Relaxed structures: Cc Cu2GeS3(010) on Pm-3m SrZrO3(110)

2 cells of Cu2GeS3(010) on 3 of SrZrO3(110), with [101] along [1-11]; the film is strained by −2.8% and −3.6% in the plane and +2.6% along its normal. The learned potential PET-MAD placed the film on the substrate, for up to three pairs of terminations. DFT then relaxed up to 6 Å on each side of the interface, with the rest of the substrate held and the rest of the film rigid, and the same atoms of each slab alone.

The interface (32 Cu, 16 Ge, 63 O, 48 S, 21 Sr and 21 Zr atoms), relaxed in r2SCAN+rVV10:
201
Lattice="4.1398 5.8546 0 -8.2797 5.8546 0 0 0 56" pbc="T T F"
O -6.205 4.827 6.778
O -2.065 4.827 6.778
O 2.075 4.827 6.778
O 0.002 2.68 7.487
O -4.138 8.534 7.487
O 0.002 8.535 7.487
Sr 0.002 0.119 7.635
Sr -4.138 5.974 7.635
Sr 0.002 5.974 7.635
Zr -2.068 3.133 7.69
Zr 2.072 3.133 7.69
Zr -2.068 8.988 7.69
O -6.208 7.019 8.849
O -2.068 7.019 8.849
O 2.071 7.019 8.849
O -2.071 4.005 9.45
O 2.069 4.005 9.45
O -2.071 9.86 9.45
Zr -6.21 5.888 10.527
Zr -2.07 5.888 10.527
Zr 2.07 5.888 10.527
O -4.139 5.761 10.568
O 0 5.761 10.568
O -4.139 11.615 10.568
Sr -4.14 3.079 10.733
Sr 0 3.079 10.733
Sr -4.14 8.934 10.733
O -2.07 1.464 12.043
O -6.21 4.391 12.043
O -2.07 4.391 12.043
O 2.07 4.391 12.043
O -6.21 7.318 12.043
O -2.07 7.318 12.043
Sr 0 0 13.507
O -4.14 2.927 13.507
Zr -2.07 2.927 13.507
O 0 2.927 13.507
Zr 2.07 2.927 13.507
Sr -4.14 5.855 13.507
Sr 0 5.855 13.507
O -4.14 8.782 13.507
Zr -2.07 8.782 13.507
O -2.07 1.464 14.971
O -6.21 4.391 14.971
O -2.07 4.391 14.971
O 2.07 4.391 14.971
O -6.21 7.318 14.971
O -2.07 7.318 14.971
O 0 0 16.434
Sr -4.14 2.927 16.434
Sr 0 2.927 16.434
Zr -6.21 5.855 16.434
O -4.14 5.855 16.434
Zr -2.07 5.855 16.434
O 0 5.855 16.434
Zr 2.07 5.855 16.434
Sr -4.14 8.782 16.434
O -2.07 1.464 17.898
O -6.21 4.391 17.898
O -2.07 4.391 17.898
O 2.07 4.391 17.898
O -6.21 7.318 17.898
O -2.07 7.318 17.898
Sr 0 0 19.361
O -4.14 2.927 19.361
Zr -2.07 2.927 19.361
O 0 2.927 19.361
Zr 2.07 2.927 19.361
Sr -4.14 5.855 19.361
Sr 0 5.855 19.361
O -4.14 8.782 19.361
Zr -2.07 8.782 19.361
O -2.07 1.464 20.825
O -6.21 4.391 20.825
O -2.07 4.391 20.825
O 2.07 4.391 20.825
O -6.21 7.318 20.825
O -2.07 7.318 20.825
Sr -0.14 2.748 22.128
Sr -4.041 8.764 22.089
O -4.132 6.09 22.163
Sr 0.141 8.664 22.182
Zr -6.166 5.87 22.316
Zr -2.091 5.856 22.29
O -0.029 5.766 22.441
Zr 2.053 5.618 22.501
O -4.124 11.642 22.452
O 2.067 3.468 22.947
O -2.122 1.677 23.536
O -1.718 9.985 23.527
O -2.488 4.421 23.79
O -2.08 7.091 24.003
O -6.145 6.891 24.167
O 2.056 5.19 24.66
O 0.004 2.847 24.799
Zr 2.059 3.126 24.832
O -4.15 8.718 24.909
Zr -2.104 2.994 25.062
Zr -2.071 8.837 25.072
Sr 0.086 0.191 25.171
Sr -4.149 5.945 25.184
Sr -0.121 5.988 25.255
O 0.017 8.487 25.347
O -2.448 10.509 26.338
O -1.537 4.417 26.553
S 1.561 4.322 27.591
S -2.285 7.619 27.601
S -0.562 1.58 27.684
Ge -0.598 3.791 27.938
S -4.194 4.582 28.025
Ge -2.152 9.875 27.999
Cu 1.851 6.321 28.477
Cu -4.064 6.725 28.546
Cu 2.598 3.954 29.628
Cu 0.459 0.945 29.659
Cu -1.584 6.853 29.661
S -3.49 10.417 29.658
S -1.293 4.619 29.831
S -5.658 7.548 29.83
S 0.595 7.493 29.876
Cu -3.402 3.878 30.012
Ge -4.553 6.923 31.646
Cu -2.593 9.745 31.637
S -0.351 1.606 31.668
Cu -0.421 3.83 31.748
S -4.602 4.615 31.742
S 1.688 4.592 31.685
Ge 1.686 6.883 31.68
S -2.444 7.496 31.661
Cu 0.535 0.958 33.636
S -1.405 4.572 33.623
Cu -1.535 6.813 33.636
S -5.609 7.541 33.59
S 0.601 7.54 33.59
S -3.474 10.426 33.623
Ge -3.493 3.973 33.664
Ge 2.717 3.973 33.664
S -4.549 4.584 35.486
S 1.661 4.584 35.486
Cu -4.608 6.821 35.485
Cu 1.601 6.821 35.485
S -0.405 1.657 35.559
Cu -0.473 3.894 35.558
S -2.475 7.512 35.559
Cu -2.543 9.749 35.558
Ge 0.65 1.045 37.381
Cu -3.603 3.885 37.406
Cu 2.607 3.886 37.406
Ge -1.42 6.9 37.381
S -5.542 7.499 37.42
S 0.668 7.499 37.42
S -1.47 4.614 37.456
S -3.54 10.468 37.456
S -0.434 1.686 39.32
S -2.504 7.541 39.32
Ge -0.388 3.973 39.394
S -4.509 4.572 39.353
S 1.7 4.572 39.353
Cu -4.64 6.813 39.366
Cu 1.57 6.813 39.366
Ge -2.458 9.828 39.394
Cu 0.567 0.966 41.215
S -1.444 4.584 41.217
Cu -1.503 6.821 41.215
S -3.514 10.439 41.217
Cu -3.578 3.894 41.288
Cu 2.631 3.894 41.288
S -5.58 7.512 41.289
S 0.63 7.512 41.289
Cu -0.498 3.886 43.136
Ge -4.525 6.9 43.111
Ge 1.685 6.9 43.111
Cu -2.568 9.74 43.136
S -0.367 1.645 43.15
S -4.575 4.614 43.186
S 1.635 4.614 43.186
S -2.437 7.499 43.15
Cu 0.535 0.944 45.074
Ge -3.5 3.973 45.113
Ge 2.71 3.973 45.113
S -1.392 4.544 45.106
Cu -1.535 6.799 45.074
S -5.595 7.536 45.06
S 0.614 7.536 45.06
S -3.462 10.398 45.106
S -4.563 4.591 46.922
S 1.646 4.591 46.922
S -0.365 1.679 47.021
Cu -4.619 6.871 47.049
Cu 1.591 6.871 47.049
S -2.435 7.533 47.021
Cu -0.562 3.994 47.178
Cu -2.632 9.849 47.178
Cu -3.175 3.583 48.294
Cu -5.245 9.437 48.294
Ge -7.302 6.474 48.38
Ge -1.092 6.474 48.38
S -5.507 7.406 49.103
S 0.703 7.406 49.103
S -1.421 4.531 49.234
S -3.491 10.386 49.234

The strained slab of Cc Cu2GeS3(010) alone (32 Cu, 16 Ge and 48 S atoms), relaxed in r2SCAN+rVV10:
96
Lattice="4.1398 5.8546 0 -8.2797 5.8546 0 0 0 35.84" pbc="T T F"
S -0.406 1.602 7.078
S -2.479 7.452 7.076
S -4.482 4.489 7.189
S 1.73 4.495 7.188
Ge -0.057 3.549 7.947
Ge -2.129 9.397 7.948
Cu -4.229 6.506 7.996
Cu 1.984 6.511 7.996
Cu 0.466 1.079 9.112
Cu -1.603 6.937 9.109
Cu -3.598 3.94 9.228
Cu 2.609 3.937 9.227
S -1.423 4.627 9.286
S -3.495 10.478 9.284
S -5.614 7.518 9.387
S 0.596 7.52 9.387
S -0.362 1.63 11.2
Cu -0.511 3.884 11.222
S -4.576 4.615 11.238
S 1.634 4.614 11.237
Ge -4.539 6.912 11.198
Ge 1.67 6.912 11.198
S -2.431 7.485 11.2
Cu -2.58 9.739 11.221
S -5.621 7.548 13.124
S 0.589 7.548 13.124
Cu 0.522 0.966 13.17
Ge -3.506 3.981 13.199
Ge 2.704 3.981 13.199
S -1.417 4.579 13.158
Cu -1.548 6.821 13.17
S -3.487 10.434 13.158
S -4.562 4.591 15.021
S 1.648 4.592 15.021
Cu -4.621 6.828 15.02
Cu 1.589 6.828 15.02
S -0.418 1.665 15.093
Cu -0.486 3.902 15.092
S -2.488 7.519 15.093
Cu -2.556 9.756 15.092
Ge 0.637 1.053 16.915
Cu -3.616 3.893 16.941
Cu 2.594 3.893 16.941
Ge -1.433 6.907 16.915
S -1.483 4.621 16.99
S -5.555 7.507 16.955
S 0.655 7.507 16.955
S -3.553 10.476 16.99
S -0.446 1.693 18.854
Ge -0.401 3.981 18.929
S -4.522 4.579 18.888
S 1.688 4.579 18.888
Cu -4.652 6.821 18.901
Cu 1.557 6.821 18.901
S -2.516 7.548 18.854
Ge -2.471 9.835 18.929
Cu 0.554 0.974 20.75
Cu -1.516 6.828 20.75
Cu -3.591 3.902 20.823
Cu 2.619 3.902 20.823
S -1.457 4.591 20.751
S -5.593 7.519 20.824
S 0.617 7.519 20.824
S -3.527 10.446 20.751
Ge -4.537 6.907 22.646
Ge 1.672 6.907 22.646
S -0.38 1.652 22.685
Cu -0.511 3.893 22.671
S -4.588 4.621 22.721
S 1.622 4.621 22.721
S -2.45 7.507 22.685
Cu -2.581 9.748 22.671
Cu 0.522 0.952 24.609
Ge -3.512 3.981 24.647
Ge 2.697 3.981 24.647
S -1.405 4.551 24.641
Cu -1.548 6.806 24.609
S -5.608 7.543 24.595
S 0.602 7.543 24.595
S -3.475 10.406 24.641
S -4.576 4.598 26.456
S 1.633 4.598 26.456
S -0.378 1.686 26.555
Cu -4.632 6.879 26.584
Cu 1.578 6.879 26.584
S -2.447 7.541 26.555
Cu -0.575 4.002 26.712
Cu -2.645 9.856 26.712
Cu -3.188 3.59 27.828
Cu -5.258 9.445 27.828
Ge -7.315 6.482 27.914
Ge -1.105 6.482 27.914
S -5.52 7.413 28.638
S 0.69 7.413 28.638
S -1.434 4.539 28.768
S -3.503 10.393 28.768
